Relaxed structures from a DFT study of O on Te's site in free-standing monolayer GaTe

They can include metastable forms and reference structures, such as a clean host or a free molecule. Learned potentials proposed many of the starting structures, and made any amorphous part.

A slab (Ga72OTe71, charge -2), relaxed in r2SCAN+rVV10:
144
Lattice="24.3866 0 0 -12.1933 21.1194 0 0 0 21" pbc="T T F"
Te 0.01 2.341 7.875
Te 4.077 2.343 8.069
Te 20.331 2.343 8.069
Te -2.025 5.86 8.069
Te 2.046 5.86 8.07
Te 6.103 5.857 8.141
Te 18.306 5.857 8.141
Te 0.011 9.383 8.124
Te 12.205 16.426 8.141
Te -10.152 19.937 8.07
Te -6.082 19.938 8.123
Te 6.105 19.938 8.124
Te 10.174 19.937 8.07
Te 8.132 2.343 8.175
Te 16.277 2.343 8.176
Te 12.205 2.351 8.17
Te 10.174 5.86 8.179
Te 14.236 5.86 8.179
Te -4.051 9.371 8.176
Te 4.074 9.371 8.176
Te 8.14 9.381 8.18
Te 12.205 9.38 8.192
Te 16.269 9.381 8.18
Te -6.094 12.894 8.171
Te -2.022 12.899 8.16
Te 2.045 12.9 8.16
Te 6.117 12.895 8.171
Te 10.172 12.899 8.18
Te 14.238 12.899 8.18
Te -8.124 16.425 8.176
Te -4.054 16.419 8.16
Te 0.011 16.42 8.177
Te 4.077 16.419 8.16
Te 8.147 16.426 8.176
Te -2.02 19.941 8.16
Te 2.044 19.941 8.16
Ga 0.01 0.074 9.298
Ga -1.954 3.475 9.299
Ga 1.974 3.474 9.298
Ga 4.054 0.007 9.366
Ga 12.205 -0.002 9.426
Ga 20.355 0.007 9.367
Ga 6.058 3.505 9.397
Ga 10.165 3.509 9.437
Ga 14.244 3.509 9.437
Ga 18.351 3.505 9.397
Ga -4.021 6.994 9.397
Ga 0.01 7.008 9.367
Ga 4.044 6.993 9.397
Ga 8.121 7.022 9.43
Ga 12.205 7.027 9.44
Ga 16.288 7.022 9.43
Ga -6.078 10.549 9.437
Ga -2.006 10.543 9.409
Ga 2.028 10.543 9.409
Ga 6.1 10.549 9.437
Ga 10.167 10.556 9.44
Ga 14.243 10.556 9.44
Ga -8.117 14.082 9.437
Ga -4.057 14.071 9.426
Ga 0.011 14.065 9.423
Ga 4.079 14.071 9.427
Ga 8.14 14.082 9.438
Ga 12.205 14.095 9.43
Ga -10.168 17.641 9.397
Ga -6.086 17.611 9.408
Ga -2.028 17.597 9.423
Ga 2.05 17.597 9.423
Ga 6.109 17.611 9.409
Ga 10.191 17.641 9.397
Ga -4.069 21.105 9.408
Ga 4.092 21.105 9.409
Ga 0.012 0.436 11.732
Ga -1.638 3.292 11.733
Ga 1.661 3.293 11.732
Ga 4.034 0.018 11.809
Ga 20.376 0.019 11.81
Ga 5.982 3.487 11.826
Ga 18.428 3.486 11.827
Ga -3.966 6.936 11.827
Ga 3.989 6.936 11.827
Ga 0.011 6.984 11.81
Ga -2.003 10.532 11.836
Ga 2.026 10.532 11.836
Ga -6.095 17.619 11.835
Ga 6.118 17.619 11.836
Ga -10.189 17.716 11.826
Ga 10.213 17.717 11.827
Ga -4.08 21.109 11.835
Ga 4.103 21.109 11.836
Ga 10.149 3.496 11.866
Ga 14.261 3.496 11.867
Ga 8.104 7.012 11.862
Ga 12.205 7.022 11.867
Ga 16.306 7.012 11.862
Ga -6.058 10.541 11.867
Ga 6.081 10.541 11.867
Ga 10.163 10.559 11.867
Ga 14.247 10.558 11.867
Ga -8.114 14.102 11.867
Ga -4.054 14.072 11.86
Ga 0.011 14.06 11.852
Ga 4.077 14.073 11.861
Ga 8.138 14.103 11.867
Ga 12.205 14.116 11.863
Ga -2.032 17.6 11.852
Ga 2.055 17.6 11.852
Ga 0.011 21.115 11.86
O 0.013 2.34 12.191
Te 3.884 2.369 13.027
Te 20.525 2.37 13.029
Te -1.95 5.679 13.029
Te 1.972 5.679 13.028
Te -10.27 20.092 13.027
Te 10.293 20.093 13.028
Te 8.07 2.338 13.071
Te 12.205 2.344 13.125
Te 16.339 2.338 13.072
Te 6.054 5.828 13.095
Te 18.356 5.828 13.095
Te 10.161 5.852 13.116
Te 14.249 5.852 13.116
Te -4.016 9.32 13.071
Te 0.011 9.343 13.09
Te 4.039 9.32 13.071
Te 8.128 9.373 13.115
Te 12.205 9.38 13.112
Te 16.282 9.373 13.116
Te -6.088 12.898 13.125
Te -2.018 12.879 13.106
Te 2.04 12.879 13.106
Te 6.111 12.898 13.125
Te 10.172 12.914 13.116
Te 14.238 12.914 13.116
Te -4.07 16.433 13.106
Te 0.011 16.42 13.091
Te 4.092 16.433 13.107
Te -8.15 16.481 13.071
Te 8.174 16.482 13.071
Te 12.205 16.483 13.095
Te -2.041 19.948 13.106
Te 2.063 19.948 13.107
Te -6.116 19.958 13.089
Te 6.139 19.958 13.09

A slab (Ga72OTe71, charge -2), relaxed in rev-vdW-DF2:
144
Lattice="24.6431 0 0 -12.3216 21.3416 0 0 0 21" pbc="T T F"
Te 0.001 2.375 7.832
Te 4.114 2.373 8.04
Te 20.531 2.374 8.041
Te -2.056 5.935 8.041
Te 2.057 5.935 8.04
Te -10.265 20.152 8.042
Te 10.266 20.152 8.042
Te 8.207 2.373 8.149
Te 12.322 2.379 8.145
Te 16.437 2.373 8.149
Te 6.158 5.927 8.12
Te 18.486 5.927 8.12
Te -4.107 9.479 8.149
Te 0 9.492 8.093
Te 4.106 9.48 8.148
Te -6.169 13.038 8.145
Te -2.056 13.044 8.132
Te 2.056 13.044 8.132
Te 6.169 13.039 8.145
Te -8.221 16.604 8.149
Te -4.108 16.596 8.132
Te 0 16.598 8.149
Te 4.108 16.597 8.131
Te 8.221 16.604 8.149
Te 12.321 16.603 8.119
Te -6.155 20.154 8.092
Te -2.052 20.157 8.132
Te 2.053 20.158 8.132
Te 6.156 20.155 8.092
Te 10.268 5.929 8.156
Te 14.375 5.929 8.155
Te 8.215 9.487 8.155
Te 12.321 9.485 8.169
Te 16.428 9.486 8.155
Te 10.267 13.041 8.155
Te 14.375 13.041 8.156
Ga 0 0.089 9.277
Ga -1.979 3.516 9.28
Ga 1.982 3.516 9.279
Ga 4.09 0.012 9.353
Ga 12.321 0.003 9.418
Ga 20.554 0.012 9.353
Ga 6.114 3.547 9.39
Ga 18.53 3.547 9.39
Ga 10.26 3.551 9.431
Ga 14.383 3.551 9.431
Ga -4.074 7.079 9.39
Ga 0 7.093 9.353
Ga 4.074 7.08 9.389
Ga 8.197 7.105 9.424
Ga 12.322 7.108 9.435
Ga 16.446 7.104 9.424
Ga -6.153 10.667 9.431
Ga -2.039 10.662 9.399
Ga 2.039 10.663 9.399
Ga 6.152 10.668 9.431
Ga 10.264 10.674 9.435
Ga 14.38 10.673 9.435
Ga -8.214 14.238 9.431
Ga -4.111 14.226 9.418
Ga 0 14.221 9.414
Ga 4.111 14.227 9.417
Ga 8.214 14.238 9.431
Ga 12.321 14.248 9.424
Ga -10.282 17.832 9.389
Ga -6.161 17.803 9.399
Ga -2.06 17.788 9.414
Ga 2.06 17.788 9.414
Ga 6.162 17.803 9.398
Ga 10.282 17.832 9.389
Ga -4.123 21.333 9.399
Ga 4.123 21.333 9.399
Ga -0.001 0.441 11.747
Ga 4.071 0.022 11.825
Ga 20.572 0.023 11.825
Ga -1.673 3.335 11.752
Ga 1.674 3.335 11.751
Ga 0 7.07 11.825
Ga 12.322 0.001 11.882
Ga 6.037 3.532 11.852
Ga 10.242 3.54 11.893
Ga 14.401 3.54 11.893
Ga 18.605 3.532 11.852
Ga -4.022 7.021 11.852
Ga 4.022 7.022 11.851
Ga 8.182 7.096 11.887
Ga 12.322 7.104 11.894
Ga 16.462 7.095 11.887
Ga -6.135 10.657 11.893
Ga -2.037 10.651 11.858
Ga 2.037 10.652 11.858
Ga 6.134 10.659 11.893
Ga 10.26 10.676 11.894
Ga 14.384 10.675 11.894
Ga -4.109 14.227 11.882
Ga 0 14.217 11.874
Ga 4.109 14.228 11.882
Ga -8.213 14.258 11.893
Ga 8.213 14.259 11.892
Ga 12.321 14.265 11.887
Ga -6.169 17.81 11.858
Ga -2.063 17.79 11.875
Ga 2.063 17.791 11.875
Ga 6.17 17.811 11.858
Ga -10.307 17.905 11.851
Ga 10.306 17.905 11.85
Ga -4.133 21.337 11.857
Ga 4.133 21.338 11.858
O 0 2.37 12.209
Te 3.914 2.391 13.07
Te 8.142 2.365 13.116
Te 16.501 2.366 13.116
Te 20.728 2.393 13.069
Te -1.974 5.753 13.068
Te 1.975 5.753 13.067
Te 6.11 5.902 13.137
Te 18.534 5.901 13.138
Te -4.068 9.425 13.115
Te 0 9.448 13.13
Te 4.068 9.426 13.115
Te -2.052 13.024 13.147
Te 2.052 13.025 13.147
Te -4.123 16.609 13.148
Te 0 16.599 13.133
Te 4.123 16.61 13.148
Te -8.247 16.663 13.115
Te 8.247 16.664 13.115
Te 12.321 16.656 13.136
Te -6.191 20.175 13.132
Te -2.071 20.164 13.148
Te 2.072 20.165 13.147
Te 6.191 20.175 13.131
Te -10.383 20.313 13.064
Te 10.383 20.313 13.065
Te 12.322 2.37 13.168
Te 10.255 5.922 13.161
Te 14.389 5.921 13.162
Te 8.202 9.479 13.161
Te 12.322 9.485 13.158
Te 16.441 9.477 13.162
Te -6.161 13.043 13.168
Te 6.161 13.044 13.168
Te 10.268 13.057 13.161
Te 14.374 13.056 13.161
